Relaxed crystal structures

Zr2Re (I4/mmm), relaxed in r2SCAN:
{"group": "I4/mmm", "cell": {"a": 3.331, "c": 10.814}, "sites": [["Zr", "4e", 0, 0, 0.3542], ["Re", "2a", 0, 0, 0]]}
